Relaxed structures from a DFT study of the step SiH2CH3* → SiH* + CH4(g) (at two bonded surface atoms (Si-SiH2CH3 and Si-H)) on otherwise H-covered Si(110)

They can include metastable forms, forms that only their symmetry keeps from distorting, and reference structures, such as a clean host or a free molecule. Many lattices were held, and may come from another functional. Learned potentials proposed many of the starting structures, and made any amorphous part.

A slab (1 C, 28 H and 61 Si atoms), relaxed in r2SCAN+rVV10 with the first 24 atoms held:
90
Lattice="11.5311 0 0 0 10.8716 0 0 0 23" pbc="T T F"
H 0 0.499 4.75
H 3.844 0.499 4.75
H 7.687 0.499 4.75
H 1.922 3.578 4.75
H 5.766 3.578 4.75
H 9.609 3.578 4.75
H 0 5.934 4.75
H 3.844 5.934 4.75
H 7.687 5.934 4.75
H 1.922 9.014 4.75
H 5.766 9.014 4.75
H 9.609 9.014 4.75
Si 0 1.359 5.967
Si 3.844 1.359 5.967
Si 7.687 1.359 5.967
Si 1.922 2.718 5.967
Si 5.766 2.718 5.967
Si 9.609 2.718 5.967
Si 0 6.795 5.967
Si 3.844 6.795 5.967
Si 7.687 6.795 5.967
Si 1.922 8.154 5.967
Si 5.766 8.154 5.967
Si 9.609 8.154 5.967
Si 0 -0.001 7.878
Si 3.845 0.001 7.877
Si 7.685 0.001 7.877
Si 1.922 4.079 7.877
Si 5.765 4.074 7.891
Si 9.608 4.079 7.877
Si 0 5.432 7.875
Si 3.845 5.433 7.877
Si 7.686 5.433 7.877
Si 1.923 9.514 7.879
Si 5.765 9.513 7.878
Si 9.608 9.514 7.879
Si 0 1.368 9.79
Si 3.845 1.365 9.791
Si 7.685 1.365 9.791
Si 1.923 2.723 9.795
Si 5.765 2.727 9.828
Si 9.607 2.723 9.795
Si -0.001 6.788 9.791
Si 3.845 6.789 9.796
Si 7.685 6.788 9.796
Si 1.92 8.145 9.79
Si 5.765 8.147 9.79
Si 9.61 8.145 9.79
Si -0.001 0.007 11.702
Si 1.922 4.079 11.717
Si 9.607 4.078 11.718
Si 3.843 5.439 11.725
Si 7.686 5.439 11.725
Si 11.53 5.435 11.715
Si 1.913 9.514 11.698
Si 5.765 9.512 11.7
Si 9.616 9.515 11.697
Si 3.838 10.86 11.689
Si 7.692 10.861 11.691
Si 5.764 4.079 11.774
Si 3.842 1.342 13.595
Si 7.685 1.342 13.599
Si 11.53 1.367 13.617
Si 1.928 2.699 13.617
Si 9.6 2.698 13.619
Si 0 6.812 13.618
Si 3.836 6.83 13.616
Si 7.697 6.831 13.615
Si 1.913 8.163 13.614
Si 5.766 8.16 13.618
Si 9.618 8.165 13.612
Si 5.764 2.686 13.688
H 0 0.489 14.827
H 3.81 0.453 14.798
H 7.715 0.452 14.8
H 1.938 3.566 14.835
H 9.589 3.565 14.837
H 11.53 5.946 14.836
H 3.822 5.97 14.835
H 7.714 5.972 14.834
H 1.908 9.04 14.825
H 5.765 9.04 14.827
H 9.623 9.041 14.824
Si 5.731 3.492 15.901
H 4.484 4.259 16.159
H 6.887 4.383 16.178
H 4.972 1.317 16.847
H 6.732 1.456 16.924
C 5.796 2.006 17.042
H 5.725 2.337 18.081

A slab (1 C, 28 H and 61 Si atoms), relaxed in rev-vdW-DF2 with the first 24 atoms held:
90
Lattice="11.5311 0 0 0 10.8716 0 0 0 23" pbc="T T F"
H 0 0.499 4.75
H 3.844 0.499 4.75
H 7.687 0.499 4.75
H 1.922 3.578 4.75
H 5.766 3.578 4.75
H 9.609 3.578 4.75
H 0 5.934 4.75
H 3.844 5.934 4.75
H 7.687 5.934 4.75
H 1.922 9.014 4.75
H 5.766 9.014 4.75
H 9.609 9.014 4.75
Si 0 1.359 5.967
Si 3.844 1.359 5.967
Si 7.687 1.359 5.967
Si 1.922 2.718 5.967
Si 5.766 2.718 5.967
Si 9.609 2.718 5.967
Si 0 6.795 5.967
Si 3.844 6.795 5.967
Si 7.687 6.795 5.967
Si 1.922 8.154 5.967
Si 5.766 8.154 5.967
Si 9.609 8.154 5.967
Si 0 0.003 7.892
Si 3.845 0.004 7.89
Si 7.686 0.005 7.89
Si 1.923 4.076 7.889
Si 5.765 4.071 7.904
Si 9.608 4.076 7.889
Si 0 5.435 7.887
Si 3.845 5.436 7.89
Si 7.686 5.436 7.89
Si 1.923 9.511 7.891
Si 5.765 9.51 7.891
Si 9.608 9.511 7.891
Si 0 1.367 9.814
Si 3.845 1.364 9.814
Si 7.685 1.365 9.815
Si 1.923 2.726 9.82
Si 9.607 2.726 9.82
Si -0.001 6.785 9.816
Si 3.845 6.786 9.821
Si 7.685 6.786 9.821
Si 1.92 8.146 9.814
Si 5.766 8.149 9.815
Si 9.61 8.147 9.814
Si 5.765 2.731 9.854
Si 0 0.013 11.739
Si 1.912 9.51 11.733
Si 5.766 9.509 11.736
Si 9.618 9.512 11.732
Si 3.837 10.862 11.723
Si 7.693 10.865 11.724
Si 1.923 4.076 11.755
Si 5.764 4.076 11.811
Si 9.607 4.076 11.756
Si -0.001 5.44 11.753
Si 3.843 5.445 11.763
Si 7.686 5.444 11.763
Si 3.843 1.336 13.645
Si 7.685 1.337 13.649
Si -0.001 1.363 13.672
Si 1.929 2.703 13.671
Si 5.763 2.689 13.739
Si 9.6 2.703 13.673
Si 0 6.809 13.673
Si 3.836 6.83 13.67
Si 7.698 6.831 13.669
Si 1.913 8.171 13.667
Si 5.767 8.168 13.673
Si 9.619 8.172 13.666
H 3.813 0.43 14.852
H 7.715 0.429 14.853
H 0 0.465 14.883
H 1.94 3.588 14.892
H 9.587 3.588 14.895
H -0.001 5.923 14.892
H 3.821 5.953 14.893
H 7.719 5.955 14.891
H 1.908 9.067 14.879
H 5.766 9.067 14.883
H 9.624 9.068 14.878
Si 5.723 3.502 15.96
H 4.459 4.261 16.219
H 6.881 4.409 16.238
H 4.967 1.309 16.909
H 6.744 1.443 16.958
C 5.804 1.999 17.099
H 5.75 2.326 18.15

A slab (1 C, 28 H and 61 Si atoms), relaxed in PBEsol with the first 24 atoms held:
90
Lattice="11.5311 0 0 0 10.8716 0 0 0 23" pbc="T T F"
H 0 0.499 4.75
H 3.844 0.499 4.75
H 7.687 0.499 4.75
H 1.922 3.578 4.75
H 5.766 3.578 4.75
H 9.609 3.578 4.75
H 0 5.934 4.75
H 3.844 5.934 4.75
H 7.687 5.934 4.75
H 1.922 9.014 4.75
H 5.766 9.014 4.75
H 9.609 9.014 4.75
Si 0 1.359 5.967
Si 3.844 1.359 5.967
Si 7.687 1.359 5.967
Si 1.922 2.718 5.967
Si 5.766 2.718 5.967
Si 9.609 2.718 5.967
Si 0 6.795 5.967
Si 3.844 6.795 5.967
Si 7.687 6.795 5.967
Si 1.922 8.154 5.967
Si 5.766 8.154 5.967
Si 9.609 8.154 5.967
Si 3.845 0.001 7.877
Si 7.686 0.001 7.877
Si 1.923 4.078 7.877
Si 5.765 4.073 7.891
Si 9.608 4.078 7.877
Si 0 5.431 7.874
Si 3.845 5.433 7.877
Si 7.686 5.433 7.877
Si 1.923 9.513 7.879
Si 5.765 9.512 7.878
Si 9.608 9.513 7.879
Si 0 10.87 7.878
Si 0 1.367 9.789
Si 3.845 1.365 9.791
Si 7.685 1.365 9.791
Si 1.923 2.722 9.795
Si 5.765 2.727 9.828
Si 9.608 2.722 9.795
Si 0 6.787 9.791
Si 3.845 6.788 9.796
Si 7.686 6.788 9.796
Si 1.92 8.144 9.79
Si 5.766 8.146 9.79
Si 9.61 8.144 9.79
Si 0 0.007 11.703
Si 1.922 4.078 11.717
Si 9.607 4.077 11.718
Si -0.001 5.435 11.715
Si 3.843 5.439 11.725
Si 7.687 5.439 11.725
Si 1.913 9.511 11.699
Si 5.765 9.51 11.701
Si 9.617 9.513 11.698
Si 3.838 10.858 11.691
Si 7.692 10.86 11.692
Si 5.765 4.078 11.773
Si 3.844 1.343 13.596
Si 7.685 1.344 13.599
Si 0 1.366 13.617
Si 1.929 2.698 13.617
Si 9.601 2.698 13.618
Si 0 6.811 13.618
Si 3.837 6.827 13.619
Si 7.696 6.828 13.618
Si 1.914 8.161 13.615
Si 5.766 8.157 13.617
Si 9.618 8.163 13.614
Si 5.764 2.689 13.687
H 7.714 0.449 14.816
H 0 0.479 14.837
H 3.815 0.45 14.814
H 1.939 3.574 14.846
H 9.591 3.573 14.847
H -0.001 5.935 14.847
H 3.829 5.954 14.848
H 7.707 5.956 14.848
H 1.909 9.047 14.837
H 5.766 9.045 14.837
H 9.623 9.048 14.836
Si 5.728 3.505 15.896
H 4.468 4.284 16.141
H 6.893 4.414 16.161
H 4.955 1.333 16.857
H 6.735 1.459 16.914
C 5.796 2.021 17.047
H 5.738 2.358 18.096

A slab (24 H and 61 Si atoms), relaxed in r2SCAN+rVV10 with the first 24 atoms held:
85
Lattice="11.5311 0 0 0 10.8716 0 0 0 21" pbc="T T F"
H 0 0.499 4.75
H 3.844 0.499 4.75
H 7.687 0.499 4.75
H 1.922 3.578 4.75
H 5.766 3.578 4.75
H 9.609 3.578 4.75
H 0 5.934 4.75
H 3.844 5.934 4.75
H 7.687 5.934 4.75
H 1.922 9.014 4.75
H 5.766 9.014 4.75
H 9.609 9.014 4.75
Si 0 1.359 5.967
Si 3.844 1.359 5.967
Si 7.687 1.359 5.967
Si 1.922 2.718 5.967
Si 5.766 2.718 5.967
Si 9.609 2.718 5.967
Si 0 6.795 5.967
Si 3.844 6.795 5.967
Si 7.687 6.795 5.967
Si 1.922 8.154 5.967
Si 5.766 8.154 5.967
Si 9.609 8.154 5.967
Si 7.69 0 7.883
Si 1.919 4.08 7.879
Si 5.766 4.075 7.878
Si 9.612 4.072 7.885
Si 3.845 5.432 7.87
Si 7.689 5.433 7.879
Si 11.526 5.44 7.884
Si 1.92 9.515 7.883
Si 5.767 9.517 7.879
Si 9.608 9.515 7.878
Si 0 10.87 7.879
Si 3.843 10.87 7.881
Si 0.013 1.343 9.806
Si 3.844 1.346 9.807
Si 7.691 1.355 9.807
Si 1.925 2.71 9.79
Si 5.77 2.705 9.789
Si 9.618 2.706 9.805
Si 3.842 6.813 9.771
Si 7.686 6.801 9.791
Si 11.518 6.808 9.801
Si 1.915 8.155 9.804
Si 5.77 8.166 9.803
Si 9.595 8.175 9.809
Si 3.852 5.401 11.64
Si 1.91 4.068 11.704
Si 5.773 4.071 11.692
Si 9.609 4.076 11.715
Si 7.692 5.438 11.702
Si 11.529 5.437 11.708
Si 5.77 9.529 11.728
Si 9.591 9.551 11.728
Si 0.012 10.85 11.732
Si 3.834 10.868 11.741
Si 7.663 0.062 11.775
Si 1.942 9.469 11.758
Si 3.939 6.741 13.539
Si 3.835 1.407 13.62
Si 11.498 1.365 13.622
Si 1.884 2.708 13.617
Si 9.587 2.732 13.64
Si 0.007 6.778 13.636
Si 7.749 6.804 13.612
Si 5.818 8.132 13.622
Si 9.647 8.169 13.618
Si 7.593 1.497 13.676
Si 5.656 2.879 13.709
Si 1.972 8.052 13.678
H 4.22 5.721 14.746
H 11.515 0.502 14.843
H 3.85 0.553 14.848
H 1.837 3.599 14.813
H 9.655 3.627 14.837
H 7.781 5.94 14.826
H 11.48 5.899 14.843
H 9.632 9.019 14.847
H 7.596 0.612 14.882
H 2.022 8.914 14.897
H 5.744 8.966 14.859
Si 5.298 4.457 15.535
H 3.981 3.767 15.868

A slab (24 H and 61 Si atoms), relaxed in rev-vdW-DF2 with the first 24 atoms held:
85
Lattice="11.5311 0 0 0 10.8716 0 0 0 21" pbc="T T F"
H 0 0.499 4.75
H 3.844 0.499 4.75
H 7.687 0.499 4.75
H 1.922 3.578 4.75
H 5.766 3.578 4.75
H 9.609 3.578 4.75
H 0 5.934 4.75
H 3.844 5.934 4.75
H 7.687 5.934 4.75
H 1.922 9.014 4.75
H 5.766 9.014 4.75
H 9.609 9.014 4.75
Si 0 1.359 5.967
Si 3.844 1.359 5.967
Si 7.687 1.359 5.967
Si 1.922 2.718 5.967
Si 5.766 2.718 5.967
Si 9.609 2.718 5.967
Si 0 6.795 5.967
Si 3.844 6.795 5.967
Si 7.687 6.795 5.967
Si 1.922 8.154 5.967
Si 5.766 8.154 5.967
Si 9.609 8.154 5.967
Si 0 0.001 7.89
Si 3.843 0.002 7.892
Si 7.69 0.002 7.894
Si 1.919 4.077 7.891
Si 5.766 4.072 7.89
Si 9.612 4.068 7.897
Si 3.845 5.435 7.882
Si 7.689 5.435 7.89
Si 11.526 5.442 7.895
Si 1.92 9.512 7.894
Si 5.767 9.514 7.89
Si 9.609 9.512 7.889
Si 0.014 1.341 9.827
Si 3.844 1.344 9.828
Si 7.691 1.352 9.828
Si 1.925 2.712 9.813
Si 5.77 2.706 9.811
Si 9.618 2.707 9.827
Si 3.843 6.811 9.792
Si 7.686 6.797 9.812
Si 11.517 6.806 9.822
Si 1.914 8.156 9.826
Si 5.771 8.167 9.824
Si 9.595 8.176 9.83
Si 1.91 4.064 11.739
Si 5.774 4.064 11.729
Si 9.61 4.072 11.748
Si -0.001 5.44 11.74
Si 3.853 5.401 11.672
Si 7.691 5.44 11.734
Si 3.834 -0.001 11.772
Si 7.665 0.065 11.807
Si 1.942 9.466 11.788
Si 5.771 9.528 11.756
Si 9.591 9.547 11.759
Si 0.012 10.853 11.763
Si 3.939 6.745 13.579
Si 3.838 1.402 13.666
Si 11.499 1.359 13.67
Si 7.592 1.491 13.724
Si 1.885 2.709 13.666
Si 9.589 2.735 13.689
Si 0.008 6.774 13.684
Si 7.749 6.801 13.657
Si 1.971 8.06 13.725
Si 5.821 8.141 13.665
Si 9.648 8.173 13.665
Si 5.659 2.883 13.763
H 4.217 5.718 14.791
H 3.851 0.527 14.896
H 11.514 0.476 14.893
H 7.596 0.586 14.932
H 1.836 3.617 14.864
H 9.657 3.647 14.887
H 7.773 5.92 14.875
H 11.481 5.878 14.893
H 2.024 8.939 14.947
H 5.746 8.992 14.907
H 9.632 9.041 14.898
Si 5.307 4.464 15.611
H 3.973 3.767 15.932

A slab (24 H and 61 Si atoms), relaxed in PBEsol with the first 24 atoms held:
85
Lattice="11.5311 0 0 0 10.8716 0 0 0 21" pbc="T T F"
H 0 0.499 4.75
H 3.844 0.499 4.75
H 7.687 0.499 4.75
H 1.922 3.578 4.75
H 5.766 3.578 4.75
H 9.609 3.578 4.75
H 0 5.934 4.75
H 3.844 5.934 4.75
H 7.687 5.934 4.75
H 1.922 9.014 4.75
H 5.766 9.014 4.75
H 9.609 9.014 4.75
Si 0 1.359 5.967
Si 3.844 1.359 5.967
Si 7.687 1.359 5.967
Si 1.922 2.718 5.967
Si 5.766 2.718 5.967
Si 9.609 2.718 5.967
Si 0 6.795 5.967
Si 3.844 6.795 5.967
Si 7.687 6.795 5.967
Si 1.922 8.154 5.967
Si 5.766 8.154 5.967
Si 9.609 8.154 5.967
Si 1.918 4.079 7.88
Si 5.766 4.075 7.877
Si 9.612 4.07 7.884
Si 3.845 5.432 7.869
Si 7.689 5.432 7.878
Si 11.525 5.441 7.883
Si 1.92 9.514 7.881
Si 5.767 9.517 7.877
Si 9.61 9.514 7.878
Si 0 10.87 7.877
Si 3.843 10.87 7.879
Si 7.691 10.87 7.881
Si 0.014 1.339 9.806
Si 3.843 1.344 9.805
Si 7.693 1.352 9.804
Si 1.925 2.708 9.789
Si 5.771 2.699 9.781
Si 9.62 2.703 9.802
Si 3.843 6.816 9.766
Si 7.688 6.801 9.788
Si 11.517 6.81 9.799
Si 1.914 8.155 9.802
Si 5.772 8.166 9.8
Si 9.595 8.177 9.81
Si 3.854 5.394 11.629
Si 1.911 4.066 11.704
Si 5.776 4.067 11.681
Si 9.612 4.076 11.709
Si 0 5.436 11.702
Si 7.692 5.436 11.697
Si 5.771 9.533 11.72
Si 9.587 9.55 11.732
Si 0.013 10.846 11.732
Si 3.835 10.869 11.739
Si 7.663 0.067 11.777
Si 1.944 9.467 11.756
Si 3.945 6.743 13.519
Si 3.843 1.411 13.615
Si 11.5 1.367 13.618
Si 1.889 2.706 13.618
Si 9.591 2.735 13.634
Si 0.007 6.773 13.63
Si 7.742 6.796 13.61
Si 5.822 8.136 13.61
Si 9.645 8.16 13.619
Si 7.587 1.513 13.669
Si 5.654 2.896 13.707
Si 1.975 8.046 13.67
H 1.852 3.602 14.83
H 9.662 3.64 14.838
H 4.224 5.726 14.754
H 7.73 5.921 14.838
H 11.484 5.883 14.846
H 3.859 0.548 14.854
H 11.51 0.497 14.852
H 7.589 0.621 14.887
H 2.031 8.911 14.903
H 5.743 8.973 14.861
H 9.633 9.014 14.862
Si 5.304 4.489 15.514
H 3.955 3.8 15.812
